Relaxed surfaces of Sc5SiSe5 (C2/m)

Miller indices refer to the conventional cell with roughly a = 12.2 Å, b = 5.5 Å, c = 7.7 Å, beta = 108.3°. A slab's termination, or an adsorbate's site, needn't be the most stable one. Unless it was free, the lattice is the bulk crystal's, which may come from another functional.

A (010) slab (20 Sc, 20 Se and 4 Si atoms), relaxed in r2SCAN:
44
Lattice="7.6867 0 0 -3.8242 11.5795 0 0 0 23.0592" pbc="T T F"
Se -1.912 5.79 7.081
Se 1.868 2.005 7.35
Se 1.994 9.574 7.35
Se 5.823 2.014 7.351
Si 1.931 5.79 7.38
Se -1.961 9.566 7.351
Sc 0 0 7.629
Sc 0.021 3.947 7.619
Sc 3.812 3.909 7.595
Sc 3.841 7.632 7.619
Sc 0.05 7.67 7.595
Se 3.843 0 10.107
Sc 1.923 1.841 10.093
Sc 5.77 1.858 10.1
Sc -1.908 9.721 10.1
Sc 1.94 9.738 10.093
Si 0 0 10.204
Se 0.001 3.844 10.227
Se 3.854 3.828 10.197
Sc 1.931 5.79 10.159
Se 3.861 7.736 10.227
Se 0.009 7.751 10.197
Se 1.93 1.946 12.832
Se 1.933 9.634 12.832
Sc 0 0 12.9
Se 5.764 1.962 12.862
Si 1.931 5.79 12.855
Se -1.901 9.618 12.862
Sc 0.009 3.948 12.966
Sc 3.848 3.931 12.959
Se -1.912 5.79 12.952
Sc 0.015 7.648 12.959
Sc 3.854 7.631 12.966
Sc 1.91 1.842 15.44
Sc 1.931 5.79 15.43
Sc 1.952 9.737 15.44
Sc 5.806 1.881 15.465
Sc -1.943 9.699 15.465
Si 0 0 15.68
Se 0.063 3.785 15.709
Se 3.795 3.776 15.708
Se 0.068 7.803 15.708
Se 3.8 7.795 15.709
Se 3.843 0 15.978

A (20-1) slab (10 Sc, 10 Se and 2 Si atoms), relaxed in r2SCAN with the first 11 atoms held:
22
Lattice="5.4394 0 0 2.7197 8.1637 0 0 0 23.1842" pbc="T T F"
Sc 0 0 10.245
Si 2.72 0 10.245
Se 5.439 2.745 10.209
Sc 5.439 5.497 10.207
Sc 2.72 2.667 10.283
Se 2.72 5.419 10.281
Sc 2.72 0.049 12.901
Se 2.72 2.71 12.971
Sc 2.72 5.37 13.04
Se 5.439 5.463 12.953
Se 2.72 8.12 12.988
Se 5.439 0.152 7.427
Se 2.72 2.631 7.487
Se 5.439 5.434 7.524
Sc 5.439 2.843 7.622
Sc 5.439 8.082 7.68
Sc 2.72 2.773 15.554
Sc 5.439 5.348 15.583
Sc 2.72 8.086 15.569
Si 2.72 5.42 15.785
Se 5.439 8.146 15.777
Se 5.439 2.652 16.107

A (001) slab (20 Sc, 20 Se and 4 Si atoms), relaxed in r2SCAN:
44
Lattice="6.6819 0 0 -2.2539 9.9369 0 0 0 29.4835" pbc="T T F"
Se 2.112 2.038 7.434
Se 5.505 0.42 8.6
Se 1.022 5.585 8.607
Sc 0.151 2.895 8.72
Sc 2.094 8.001 8.971
Sc 3.247 1.556 9.64
Se 4.507 4.003 9.81
Se -0.086 8.926 9.919
Sc -1.065 6.418 10.093
Sc 6.625 0.018 11.092
Si 1.13 2.475 11.095
Sc 2.241 4.963 11.063
Si 3.36 7.432 11.115
Se 4.382 1.026 12.229
Sc 5.642 3.413 12.312
Se 0.019 5.943 12.417
Sc 1.2 8.423 12.381
Sc 2.182 2.001 13.504
Se 3.374 4.449 13.494
Se -1.094 9.422 13.52
Sc 4.4 6.976 13.552
Se -0.025 2.948 14.722
Se 2.231 7.979 14.762
Sc 4.488 3.951 15.931
Se 3.301 1.505 15.964
Se -1.168 6.478 15.989
Sc 0.024 8.926 15.98
Sc 1.006 2.504 17.103
Se 2.187 4.984 17.066
Sc 3.246 7.513 17.172
Se -2.176 9.901 17.255
Sc 4.518 0.972 18.392
Si 5.528 3.495 18.368
Sc -0.034 5.964 18.42
Si 1.077 8.452 18.388
Sc 3.272 4.509 19.39
Se 2.293 2.001 19.564
Se 4.381 6.924 19.673
Sc -1.041 9.371 19.843
Sc 0.112 2.926 20.513
Sc 2.055 8.032 20.764
Se 5.637 0.57 20.883
Se 1.184 5.342 20.876
Se 0.095 8.889 22.049
